Relaxed structures from a DFT study of Si on In's site next to interstitial O in In2O3 (Ia-3)

They can include metastable forms and reference structures, such as a clean host or a free molecule. Learned potentials proposed many of the starting structures, and made any amorphous part.

A periodic cell (In63O97Si, charge +2, net moment 1 μB), relaxed in HSE06:
161
Lattice="-10.1395 0 10.1395 -10.1395 0 -10.1395 0 -10.1395 -10.1395" pbc="T T T"
In -10.463 -10.114 -17.756
O -8.944 -9.015 -16.765
O -11.723 -8.956 -16.326
In -10.156 -7.613 -15.541
In -7.614 -9.802 -15.202
O -13.658 -8.961 -14.072
O -9.04 -8.576 -14.005
O -11.273 -6.637 -14.001
O -6.281 -9.008 -13.64
In -9.828 -10.131 -12.682
In -4.711 -10.089 -12.72
In -12.691 -7.614 -12.669
In -7.624 -7.607 -12.655
In -10.475 -5.076 -12.691
O -11.354 -9.022 -11.698
O -8.966 -6.178 -11.69
O -8.602 -8.932 -11.252
O -3.942 -8.558 -11.342
O -14.117 -8.527 -11.288
O -6.189 -6.638 -11.32
O -11.251 -3.519 -11.338
O -11.735 -6.298 -11.218
In -10.139 -7.608 -10.473
In -12.691 -9.777 -10.136
In -2.52 -9.79 -10.145
In -7.602 -5.415 -10.13
In -12.611 -4.769 -10.146
In -5.067 -7.608 -9.792
In -10.118 -2.522 -9.817
In -15.212 -7.567 -9.719
O -6.625 -8.956 -9.021
O -16.771 -8.912 -9
O -3.503 -6.271 -9.016
O -8.585 -3.875 -9.025
O -14.17 -3.208 -8.997
O -11.711 -1.212 -9.02
O -1.093 -8.556 -8.944
O -11.277 -8.544 -8.938
O -9.024 -6.644 -8.931
O -13.709 -5.963 -8.724
O -3.86 -9.048 -8.573
O -6.265 -6.199 -8.559
O -15.176 -3.968 -8.647
O -11.348 -3.959 -8.596
O -8.941 -1.109 -8.582
O -14.008 -8.934 -8.538
O -16.148 -6.205 -8.261
In -15.549 -10.132 -7.589
In -10.498 -10.13 -7.606
In -12.658 -7.568 -7.592
In -7.592 -7.63 -7.599
In -2.538 -7.603 -7.599
In -9.778 -5.086 -7.603
In -4.729 -5.073 -7.603
In -7.605 -2.532 -7.603
In -17.711 -7.594 -7.547
In -12.529 -2.557 -7.515
Si -14.908 -5.317 -7.379
O -13.988 -1.23 -6.656
O -8.935 -9.052 -6.63
O -11.346 -6.189 -6.619
O -1.191 -6.182 -6.636
O -6.269 -3.959 -6.637
O -16.134 -4.368 -6.527
O -13.686 -4.111 -6.516
O -6.165 -8.651 -6.257
O -14.282 -6.536 -6.329
O -9.037 -3.52 -6.275
O -11.715 -8.928 -6.183
O -16.318 -8.599 -6.232
O -3.962 -6.644 -6.248
O -18.732 -6.272 -6.165
O -8.566 -6.287 -6.176
O -3.504 -3.876 -6.189
O -11.212 -1.543 -6.244
O -6.637 -1.201 -6.18
In -15.178 -2.642 -5.452
In -10.121 -7.622 -5.397
In -5.069 -2.534 -5.419
In -7.582 -9.833 -5.079
In -12.676 -5.415 -5.089
In -2.542 -5.412 -5.068
In -17.725 -4.772 -5.052
In -7.599 -4.739 -5.074
In -12.684 -0.346 -5.058
In -15.253 -7.594 -4.703
In -5.076 -7.614 -4.72
In -10.137 -2.543 -4.723
O -13.643 -8.917 -3.991
O -11.76 -3.856 -4.02
O -1.562 -3.874 -3.956
O -8.605 -1.191 -3.975
O -9.009 -8.585 -3.871
O -11.258 -6.628 -3.883
O -16.79 -6.276 -3.906
O -6.633 -6.269 -3.917
O -16.322 -3.515 -3.895
O -6.184 -3.505 -3.878
O -14.103 -1.605 -3.917
O -3.947 -1.569 -3.875
O -14.013 -6.175 -3.555
O -6.266 -9.022 -3.491
O -3.882 -6.174 -3.481
O -19.083 -3.956 -3.52
O -8.972 -3.968 -3.525
O -11.353 -1.122 -3.503
In -7.654 -2.52 -2.589
In -9.786 -10.136 -2.541
In -12.664 -7.6 -2.54
In -7.602 -7.607 -2.519
In -15.553 -5.075 -2.522
In -10.5 -5.073 -2.547
In -5.411 -5.061 -2.527
In -17.734 -2.537 -2.542
In -12.693 -2.533 -2.54
In -2.513 -2.528 -2.541
In -14.875 -0.005 -2.527
O -6.328 -1.027 -1.666
O -11.322 -9.021 -1.565
O -8.945 -6.174 -1.572
O -14.016 -3.959 -1.567
O -16.405 -1.118 -1.563
O -3.883 -3.947 -1.455
O -6.671 -3.834 -1.178
O -11.264 -3.507 -1.22
O -19.157 -1.555 -1.209
O -9.043 -1.557 -1.21
O -3.509 -1.166 -1.157
O -8.559 -8.933 -1.106
O -6.192 -6.572 -1.079
O -11.696 -6.264 -1.114
O -16.777 -3.876 -1.117
O -13.655 -1.175 -1.126
In -5.176 -2.402 -0.565
In -10.116 -7.596 -0.336
In -15.212 -2.536 -0.338
In -7.624 -5.361 -0.034
In -12.675 -4.733 0.001
In -17.729 -0.328 0.006
In -7.639 -0.309 -0.018
In -10.167 -2.516 0.319
O -8.547 -3.862 1.11
O -6.205 -1.554 1.115
O -11.727 -1.177 1.113
O -8.915 -6.61 1.193
O -14.085 -3.508 1.19
O -16.316 -1.546 1.199
O -8.97 -1.101 1.541
O -11.303 -3.949 1.555
In -9.778 -5.073 2.542
In -12.672 -2.54 2.532
In -7.626 -2.501 2.467
In -5.384 -0.044 2.508
O -14.003 -1.106 3.496
O -8.909 -3.507 3.857
O -11.232 -1.579 3.866
O -6.595 -1.315 3.901
In -12.665 -0.349 5.064
In -10.11 -2.54 5.396
O -8.55 -1.203 6.166
O -11.317 -1.116 6.623

A periodic cell (In63O97Si, charge +1), relaxed in HSE06:
161
Lattice="-10.1395 0 10.1395 -10.1395 0 -10.1395 0 -10.1395 -10.1395" pbc="T T T"
O -8.942 -9.033 -16.779
O -11.708 -8.953 -16.331
In -10.141 -7.609 -15.557
In -7.602 -9.805 -15.213
O -13.649 -8.939 -14.103
O -9.016 -8.576 -14.025
O -11.256 -6.623 -14.023
O -6.235 -9.033 -13.661
In -9.798 -10.135 -12.668
In -12.683 -7.597 -12.684
In -7.579 -7.602 -12.702
In -10.49 -5.043 -12.7
O -11.327 -9.015 -11.692
O -8.919 -6.148 -11.745
O -3.955 -8.582 -11.357
O -11.265 -3.485 -11.354
O -8.545 -8.923 -11.299
O -14.095 -8.572 -11.332
O -6.179 -6.639 -11.337
O -11.705 -6.239 -11.286
In -10.09 -7.554 -10.596
In -12.72 -9.838 -10.167
In -12.689 -4.719 -10.153
In -2.536 -9.803 -10.142
In -7.594 -5.412 -10.139
In -15.217 -7.593 -9.799
In -5.067 -7.607 -9.806
In -10.144 -2.541 -9.795
O -16.776 -8.939 -9.026
O -6.667 -8.95 -9.008
O -1.123 -8.581 -8.95
O -11.394 -8.375 -9.048
O -9.038 -6.653 -8.968
O -13.643 -6.26 -9.015
O -3.504 -6.274 -9.031
O -8.58 -3.89 -9.017
O -14.115 -3.482 -8.95
O -11.705 -1.199 -9.023
O -10.309 -9.264 -8.748
O -14.018 -9.018 -8.561
O -3.902 -9.031 -8.585
O -16.413 -6.173 -8.575
O -6.272 -6.2 -8.576
O -11.345 -3.969 -8.582
O -8.94 -1.132 -8.562
In -15.554 -10.138 -7.604
In -17.747 -7.601 -7.605
In -7.622 -7.622 -7.63
In -2.541 -7.613 -7.61
In -14.879 -5.053 -7.615
In -9.816 -5.095 -7.618
In -4.73 -5.074 -7.614
In -7.599 -2.551 -7.603
In -12.674 -2.535 -7.607
In -10.481 -0.007 -7.604
In -12.737 -7.605 -7.541
O -11.345 -6.22 -6.615
O -1.201 -6.198 -6.641
O -16.414 -3.956 -6.627
O -6.259 -3.968 -6.624
O -14.015 -1.117 -6.649
O -9.001 -9.274 -6.533
O -11.506 -9.063 -6.411
O -16.322 -8.578 -6.269
O -6.239 -8.575 -6.259
O -14.107 -6.63 -6.25
O -3.965 -6.628 -6.273
O -9.025 -3.549 -6.258
O -11.248 -1.578 -6.26
O -18.715 -6.269 -6.184
O -8.587 -6.34 -6.205
O -13.641 -3.885 -6.194
O -3.475 -3.838 -6.209
O -6.61 -1.205 -6.18
In -10.137 -7.617 -5.393
In -15.2 -2.55 -5.407
In -5.054 -2.541 -5.402
In -12.675 -5.404 -5.053
In -2.531 -5.402 -5.089
In -17.743 -4.739 -5.059
In -7.608 -4.737 -5.068
In -12.672 -0.347 -5.072
In -7.557 -9.828 -5.001
In -15.21 -7.608 -4.727
In -5.076 -7.59 -4.734
In -10.134 -2.541 -4.721
O -13.582 -8.923 -4.025
O -16.762 -6.269 -3.961
O -6.647 -6.259 -3.959
O -1.553 -3.835 -4.005
O -9.012 -8.57 -3.871
O -11.25 -6.646 -3.875
O -11.698 -3.881 -3.948
O -16.32 -3.513 -3.866
O -6.184 -3.495 -3.867
O -14.084 -1.569 -3.891
O -3.93 -1.541 -3.895
O -8.569 -1.196 -3.923
O -6.252 -9.001 -3.485
O -14.01 -6.192 -3.502
O -3.877 -6.169 -3.518
O -19.077 -3.944 -3.499
O -8.94 -3.947 -3.49
O -11.326 -1.118 -3.495
In -2.537 -2.526 -2.557
In -4.713 -0.008 -2.552
In -9.792 -10.138 -2.527
In -12.668 -7.604 -2.532
In -7.607 -7.588 -2.517
In -15.542 -5.071 -2.533
In -10.48 -5.061 -2.516
In -5.416 -5.059 -2.534
In -17.741 -2.548 -2.512
In -12.67 -2.541 -2.532
In -7.608 -2.527 -2.508
In -14.871 -0.004 -2.548
O -11.337 -9.039 -1.574
O -8.945 -6.175 -1.553
O -14.007 -3.961 -1.57
O -3.882 -3.939 -1.572
O -16.421 -1.109 -1.564
O -6.269 -1.096 -1.555
O -6.187 -6.614 -1.192
O -11.248 -3.501 -1.18
O -19.177 -1.564 -1.185
O -13.687 -1.202 -1.164
O -8.577 -8.939 -1.109
O -11.703 -6.269 -1.113
O -16.77 -3.879 -1.107
O -6.645 -3.861 -1.103
O -9.026 -1.527 -1.086
O -3.503 -1.194 -1.126
In -15.218 -2.537 -0.353
In -10.141 -7.603 -0.338
In -5.092 -2.515 -0.338
In -7.622 -5.38 0.016
In -12.676 -4.727 -0.001
In -17.748 -0.342 0.008
In -7.638 -0.31 0.015
In -10.208 -2.478 0.409
O -11.845 -1.259 1.021
O -8.606 -3.819 1.133
O -9.031 -6.616 1.197
O -14.131 -3.526 1.18
O -16.316 -1.564 1.204
O -6.286 -1.553 1.202
O -11.362 -3.95 1.602
O -9.127 -1.072 1.895
In -9.811 -5.07 2.54
In -12.712 -2.496 2.462
In -5.429 -0.01 2.547
In -7.641 -2.53 2.588
Si -10.196 -0.055 2.844
O -13.951 -1.096 3.515
O -10.959 -1.314 3.72
O -9.044 -3.531 3.905
O -6.615 -1.206 3.986
In -12.625 -0.303 5.015
In -10.095 -2.509 5.407
O -8.555 -1.199 6.224
O -11.321 -1.1 6.546

A periodic cell (In63O97Si, charge -1), relaxed in HSE06:
161
Lattice="-10.1395 0 10.1395 -10.1395 0 -10.1395 0 -10.1395 -10.1395" pbc="T T T"
O -8.949 -9.05 -16.813
O -11.73 -8.956 -16.356
In -10.17 -7.631 -15.569
In -7.614 -9.815 -15.21
O -13.686 -8.948 -14.123
O -9.041 -8.618 -14.057
O -11.324 -6.66 -14.076
O -6.271 -9.068 -13.675
In -4.727 -10.131 -12.665
In -12.708 -7.615 -12.696
In -7.625 -7.602 -12.662
In -10.499 -5.121 -12.697
O -9.099 -6.371 -11.865
O -11.356 -9.024 -11.738
O -5.956 -6.877 -11.608
O -8.581 -9.008 -11.258
O -14.136 -8.586 -11.346
O -3.881 -8.633 -11.323
O -11.796 -6.264 -11.282
O -7.06 -4.337 -11.347
O -11.247 -3.517 -11.341
In -10.144 -7.581 -10.506
In -12.669 -9.779 -10.15
In -2.521 -9.801 -10.136
In -12.675 -4.727 -10.144
In -5.136 -7.612 -9.894
In -15.212 -7.583 -9.791
Si -7.189 -4.755 -9.771
In -10.137 -2.563 -9.811
O -8.573 -4.088 -9.155
O -3.68 -6.195 -9.053
O -6.073 -3.79 -9.098
O -6.635 -8.935 -9.028
O -16.807 -8.848 -9.041
O -11.322 -8.6 -8.976
O -13.647 -6.243 -9.008
O -6.687 -6.145 -9.012
O -11.678 -1.188 -9.025
O -1.13 -8.561 -8.943
O -14.082 -3.497 -8.938
O -9.349 -6.802 -8.76
O -14.018 -8.985 -8.572
O -3.901 -8.986 -8.59
O -16.407 -6.142 -8.561
O -11.308 -3.933 -8.574
O -8.901 -1.235 -8.571
In -7.734 -7.618 -7.713
In -4.723 -4.884 -7.701
In -10.472 -10.099 -7.638
In -5.418 -10.109 -7.597
In -17.752 -7.586 -7.606
In -12.661 -7.584 -7.607
In -2.595 -7.581 -7.622
In -14.866 -5.062 -7.587
In -9.822 -5.121 -7.607
In -7.448 -2.558 -7.625
In -12.677 -2.531 -7.602
In -10.47 -0.022 -7.617
In -15.5 -10.05 -7.53
O -1.231 -6.196 -6.679
O -8.956 -9.051 -6.615
O -11.369 -6.16 -6.581
O -16.402 -3.94 -6.608
O -14.018 -1.105 -6.637
O -6.227 -4.009 -6.507
O -16.348 -8.553 -6.257
O -6.236 -8.525 -6.304
O -14.114 -6.641 -6.262
O -4.026 -6.572 -6.328
O -8.982 -3.51 -6.343
O -11.251 -1.574 -6.273
O -11.697 -8.919 -6.181
O -18.749 -6.275 -6.189
O -8.564 -6.281 -6.172
O -13.65 -3.861 -6.175
O -3.477 -3.828 -6.191
O -6.591 -1.211 -6.153
In -10.137 -7.597 -5.403
In -15.225 -2.537 -5.391
In -5.034 -2.521 -5.361
In -7.616 -9.792 -5.072
In -12.693 -5.413 -5.056
In -2.565 -5.414 -5.101
In -17.756 -4.734 -5.066
In -7.611 -4.745 -5.057
In -12.678 -0.34 -5.072
In -5.1 -7.586 -4.768
In -10.126 -2.551 -4.762
In -15.223 -7.6 -4.704
O -16.79 -6.278 -4.026
O -11.711 -3.874 -3.957
O -1.579 -3.884 -3.963
O -8.583 -1.225 -3.967
O -13.64 -8.929 -3.948
O -9.023 -8.575 -3.867
O -6.652 -6.276 -3.935
O -14.107 -1.571 -3.874
O -11.24 -6.64 -3.844
O -16.333 -3.52 -3.819
O -6.177 -3.497 -3.838
O -3.931 -1.553 -3.842
O -6.278 -9.049 -3.499
O -13.988 -6.166 -3.51
O -3.908 -6.186 -3.537
O -19.115 -3.963 -3.531
O -8.954 -3.969 -3.53
O -11.344 -1.132 -3.521
In -12.675 -7.603 -2.524
In -7.604 -7.607 -2.527
In -15.587 -5.139 -2.519
In -10.488 -5.072 -2.536
In -5.414 -5.069 -2.531
In -17.78 -2.611 -2.501
In -12.7 -2.55 -2.543
In -7.604 -2.539 -2.538
In -2.526 -2.546 -2.525
In -14.893 -0.024 -2.535
In -9.809 -0.006 -2.542
O -11.297 -9.019 -1.566
O -8.953 -6.186 -1.563
O -3.88 -3.958 -1.561
O -6.256 -1.12 -1.56
O -14.133 -3.918 -1.515
O -16.386 -1.266 -1.52
O -6.189 -6.624 -1.192
O -11.275 -3.508 -1.211
O -19.142 -1.579 -1.171
O -9.028 -1.604 -1.21
O -8.554 -8.961 -1.111
O -11.724 -6.263 -1.082
O -6.635 -3.871 -1.109
O -13.609 -1.164 -1.136
O -3.489 -1.217 -1.095
In -10.136 -7.606 -0.34
In -5.065 -2.534 -0.339
In -15.09 -2.437 -0.185
In -7.598 -5.405 0.003
In -12.657 -4.705 0.002
In -7.601 -0.357 -0.01
In -17.714 -0.321 0.027
In -10.119 -2.542 0.341
O -8.532 -3.864 1.119
O -11.651 -1.178 1.107
O -9.025 -6.628 1.183
O -13.778 -3.35 1.2
O -6.167 -1.552 1.204
O -16.234 -1.304 1.24
O -11.245 -3.964 1.567
O -8.919 -1.105 1.563
In -9.778 -5.08 2.537
In -7.596 -2.524 2.54
In -12.544 -2.487 2.603
O -13.965 -1.073 3.553
O -9.014 -3.5 3.875
O -11.185 -1.514 3.904
O -6.627 -1.18 3.967
In -12.645 -0.311 5.098
In -10.126 -2.539 5.431
O -8.555 -1.204 6.212
O -11.322 -1.117 6.654
In -9.773 -0.009 7.612

A periodic cell (In63O97Si, charge +2, net moment 1 μB), relaxed in DD-r2SCAN (23.2% exact exchange):
161
Lattice="-10.079 0 10.079 -10.079 0 -10.079 0 -10.079 -10.079" pbc="T T T"
In -10.402 -10.051 -17.651
O -8.889 -8.963 -16.665
O -11.653 -8.896 -16.226
In -10.095 -7.565 -15.447
In -7.569 -9.742 -15.111
O -13.576 -8.901 -13.992
O -8.989 -8.522 -13.919
O -11.202 -6.596 -13.914
O -6.246 -8.954 -13.56
In -9.767 -10.069 -12.603
In -4.686 -10.027 -12.643
In -12.614 -7.567 -12.594
In -7.579 -7.56 -12.579
In -10.413 -5.044 -12.614
O -11.288 -8.97 -11.627
O -8.911 -6.138 -11.619
O -3.922 -8.504 -11.278
O -6.15 -6.598 -11.255
O -11.183 -3.496 -11.271
O -8.549 -8.877 -11.18
O -14.034 -8.476 -11.224
O -11.667 -6.262 -11.147
In -10.079 -7.562 -10.409
In -12.615 -9.719 -10.074
In -2.505 -9.73 -10.086
In -7.557 -5.381 -10.069
In -12.538 -4.737 -10.086
In -10.058 -2.505 -9.758
In -5.037 -7.562 -9.734
In -15.118 -7.517 -9.666
O -16.669 -8.853 -8.952
O -6.585 -8.901 -8.968
O -3.482 -6.233 -8.966
O -8.534 -3.848 -8.974
O -11.642 -1.206 -8.968
O -11.21 -8.49 -8.881
O -1.085 -8.503 -8.89
O -8.973 -6.604 -8.875
O -14.061 -3.17 -8.945
O -13.638 -5.925 -8.679
O -15.068 -3.934 -8.624
O -3.834 -8.995 -8.522
O -13.925 -8.878 -8.487
O -6.23 -6.157 -8.508
O -11.283 -3.938 -8.542
O -8.886 -1.097 -8.53
O -16.071 -6.149 -8.229
In -10.431 -10.069 -7.561
In -7.547 -7.582 -7.552
In -2.523 -7.555 -7.555
In -9.723 -5.054 -7.558
In -4.701 -5.04 -7.558
In -7.56 -2.515 -7.558
In -15.456 -10.069 -7.546
In -17.609 -7.549 -7.505
In -12.588 -7.519 -7.545
In -12.453 -2.539 -7.466
Si -14.836 -5.274 -7.341
O -8.881 -8.997 -6.59
O -11.288 -6.143 -6.581
O -1.187 -6.139 -6.596
O -6.235 -3.935 -6.598
O -13.9 -1.215 -6.613
O -16.063 -4.314 -6.516
O -13.622 -4.081 -6.479
O -14.218 -6.488 -6.297
O -6.125 -8.593 -6.223
O -16.219 -8.544 -6.201
O -3.942 -6.601 -6.214
O -8.987 -3.495 -6.239
O -11.141 -1.527 -6.207
O -11.647 -8.868 -6.144
O -18.619 -6.236 -6.126
O -8.519 -6.248 -6.137
O -3.483 -3.847 -6.149
O -6.598 -1.193 -6.14
In -10.064 -7.573 -5.365
In -15.086 -2.618 -5.417
In -5.039 -2.516 -5.387
In -12.607 -5.378 -5.061
In -7.536 -9.773 -5.049
In -2.527 -5.376 -5.038
In -17.623 -4.739 -5.02
In -7.555 -4.708 -5.044
In -12.608 -0.338 -5.027
In -5.047 -7.564 -4.693
In -15.164 -7.547 -4.676
In -10.077 -2.524 -4.693
O -13.563 -8.858 -3.972
O -11.695 -3.825 -4.003
O -8.553 -1.183 -3.951
O -11.19 -6.583 -3.86
O -16.692 -6.237 -3.887
O -6.595 -6.229 -3.899
O -1.554 -3.847 -3.934
O -16.22 -3.494 -3.873
O -6.145 -3.48 -3.852
O -14.022 -1.59 -3.888
O -8.958 -8.529 -3.846
O -3.928 -1.557 -3.85
O -6.231 -8.968 -3.471
O -13.929 -6.133 -3.535
O -3.856 -6.132 -3.46
O -18.968 -3.933 -3.494
O -8.918 -3.944 -3.504
O -11.287 -1.109 -3.48
In -7.609 -2.504 -2.57
In -9.728 -10.073 -2.526
In -12.589 -7.552 -2.526
In -7.556 -7.557 -2.504
In -15.46 -5.043 -2.507
In -10.436 -5.041 -2.531
In -5.379 -5.029 -2.513
In -17.629 -2.52 -2.526
In -12.616 -2.515 -2.522
In -2.5 -2.511 -2.526
In -14.787 -0.002 -2.512
O -6.293 -1.017 -1.653
O -11.257 -8.967 -1.557
O -8.887 -6.13 -1.56
O -13.93 -3.936 -1.558
O -16.309 -1.107 -1.555
O -3.86 -3.924 -1.448
O -6.633 -3.81 -1.165
O -11.192 -3.484 -1.214
O -19.046 -1.545 -1.204
O -8.99 -1.548 -1.201
O -8.508 -8.876 -1.097
O -6.149 -6.533 -1.081
O -11.628 -6.227 -1.106
O -16.678 -3.849 -1.108
O -13.573 -1.169 -1.115
O -3.488 -1.159 -1.148
In -5.145 -2.388 -0.56
In -10.055 -7.547 -0.335
In -15.122 -2.519 -0.335
In -7.567 -5.332 -0.022
In -12.599 -4.703 0.001
In -17.624 -0.323 0.005
In -7.593 -0.309 -0.012
In -10.1 -2.504 0.322
O -8.493 -3.84 1.105
O -6.158 -1.549 1.115
O -11.653 -1.171 1.104
O -8.868 -6.573 1.188
O -14.004 -3.484 1.186
O -16.216 -1.535 1.194
O -11.238 -3.927 1.547
O -8.907 -1.098 1.54
In -9.721 -5.042 2.528
In -12.596 -2.522 2.517
In -7.564 -2.501 2.461
In -5.35 -0.041 2.495
O -13.918 -1.093 3.473
O -8.864 -3.485 3.837
O -11.164 -1.566 3.842
O -6.555 -1.302 3.886
In -12.59 -0.343 5.034
In -10.052 -2.523 5.364
O -8.5 -1.196 6.128
O -11.253 -1.104 6.585

A periodic cell (In63O97Si, charge +1), relaxed in DD-r2SCAN (23.2% exact exchange):
161
Lattice="-10.079 0 10.079 -10.079 0 -10.079 0 -10.079 -10.079" pbc="T T T"
O -8.886 -8.982 -16.678
O -11.639 -8.897 -16.229
In -10.081 -7.564 -15.462
In -7.557 -9.747 -15.121
O -13.566 -8.883 -14.019
O -8.965 -8.524 -13.937
O -11.186 -6.583 -13.935
O -6.2 -8.981 -13.578
In -9.738 -10.075 -12.591
In -12.606 -7.552 -12.605
In -7.534 -7.556 -12.624
In -10.426 -5.013 -12.622
O -8.863 -6.109 -11.673
O -11.26 -8.964 -11.62
O -14.012 -8.519 -11.265
O -3.936 -8.53 -11.29
O -6.139 -6.6 -11.269
O -11.194 -3.463 -11.287
O -8.491 -8.869 -11.226
O -11.634 -6.204 -11.214
In -10.028 -7.511 -10.529
In -12.641 -9.776 -10.101
In -2.521 -9.744 -10.08
In -7.549 -5.38 -10.076
In -12.613 -4.692 -10.091
In -5.039 -7.564 -9.745
In -15.126 -7.548 -9.74
In -10.083 -2.526 -9.735
O -16.676 -8.885 -8.974
O -6.628 -8.896 -8.954
O -11.333 -8.31 -8.993
O -13.562 -6.224 -8.962
O -3.484 -6.239 -8.978
O -8.529 -3.865 -8.965
O -11.636 -1.194 -8.971
O -1.113 -8.529 -8.894
O -8.988 -6.613 -8.909
O -14.033 -3.46 -8.893
O -10.245 -9.199 -8.707
O -13.934 -8.967 -8.507
O -3.876 -8.981 -8.531
O -6.238 -6.162 -8.52
O -16.317 -6.133 -8.522
O -11.28 -3.948 -8.528
O -8.885 -1.122 -8.51
In -17.641 -7.557 -7.559
In -7.582 -7.58 -7.58
In -2.527 -7.568 -7.562
In -9.759 -5.064 -7.57
In -14.79 -5.023 -7.568
In -4.702 -5.043 -7.567
In -12.598 -2.519 -7.56
In -7.554 -2.536 -7.555
In -10.418 -0.007 -7.558
In -12.665 -7.56 -7.493
O -11.281 -6.182 -6.573
O -1.196 -6.159 -6.6
O -16.318 -3.935 -6.585
O -6.224 -3.946 -6.583
O -13.93 -1.108 -6.606
O -8.944 -9.216 -6.502
O -11.435 -9.012 -6.381
O -16.221 -8.526 -6.233
O -6.199 -8.523 -6.221
O -14.028 -6.587 -6.212
O -3.944 -6.589 -6.235
O -8.536 -6.302 -6.161
O -13.558 -3.859 -6.152
O -3.453 -3.813 -6.166
O -8.975 -3.526 -6.222
O -11.178 -1.568 -6.223
O -18.603 -6.234 -6.142
O -6.572 -1.2 -6.139
In -10.077 -7.572 -5.36
In -15.109 -2.534 -5.372
In -5.024 -2.525 -5.368
In -2.516 -5.37 -5.056
In -7.51 -9.769 -4.97
In -12.601 -5.37 -5.021
In -17.637 -4.711 -5.028
In -7.563 -4.709 -5.037
In -12.596 -0.344 -5.039
In -15.12 -7.561 -4.697
In -5.045 -7.545 -4.704
In -10.073 -2.525 -4.693
O -13.498 -8.864 -4.006
O -1.543 -3.809 -3.983
O -16.662 -6.232 -3.937
O -6.607 -6.224 -3.935
O -11.628 -3.854 -3.925
O -14.003 -1.559 -3.862
O -3.908 -1.53 -3.87
O -8.517 -1.19 -3.902
O -8.961 -8.52 -3.847
O -11.181 -6.607 -3.848
O -16.22 -3.491 -3.839
O -6.145 -3.473 -3.841
O -6.216 -8.949 -3.461
O -13.925 -6.151 -3.478
O -3.851 -6.129 -3.494
O -18.962 -3.923 -3.478
O -8.884 -3.927 -3.468
O -11.26 -1.108 -3.473
In -12.594 -7.557 -2.514
In -7.561 -7.543 -2.501
In -15.449 -5.04 -2.515
In -10.417 -5.031 -2.501
In -5.383 -5.028 -2.517
In -17.635 -2.532 -2.496
In -12.594 -2.524 -2.515
In -7.563 -2.511 -2.491
In -2.521 -2.509 -2.541
In -14.782 -0.003 -2.529
In -4.687 -0.007 -2.535
O -11.272 -8.988 -1.564
O -13.921 -3.939 -1.558
O -3.857 -3.916 -1.562
O -16.323 -1.1 -1.554
O -8.89 -6.136 -1.544
O -6.235 -1.085 -1.543
O -6.147 -6.575 -1.185
O -11.178 -3.479 -1.173
O -19.065 -1.555 -1.18
O -8.526 -8.885 -1.1
O -11.634 -6.233 -1.102
O -16.669 -3.854 -1.095
O -6.604 -3.836 -1.093
O -8.976 -1.52 -1.085
O -13.601 -1.195 -1.149
O -3.481 -1.189 -1.116
In -10.08 -7.558 -0.334
In -15.125 -2.521 -0.347
In -5.061 -2.498 -0.334
In -7.576 -5.348 0.016
In -12.6 -4.7 0.002
In -17.643 -0.34 0.009
In -7.6 -0.31 0.023
In -10.145 -2.466 0.405
O -11.766 -1.246 1.024
O -8.553 -3.796 1.123
O -8.979 -6.578 1.193
O -14.045 -3.502 1.179
O -16.217 -1.556 1.2
O -6.244 -1.545 1.198
O -11.294 -3.929 1.594
O -9.065 -1.06 1.873
In -9.752 -5.041 2.525
In -12.628 -2.481 2.457
In -15.461 -0.001 2.522
In -5.396 -0.01 2.534
In -7.593 -2.518 2.572
Si -10.134 -0.053 2.818
O -13.867 -1.087 3.495
O -10.888 -1.31 3.693
O -8.992 -3.509 3.878
O -6.578 -1.201 3.964
In -12.55 -0.3 4.984
In -10.037 -2.495 5.372
O -8.504 -1.194 6.184
O -11.255 -1.089 6.507
In -9.735 0.001 7.568
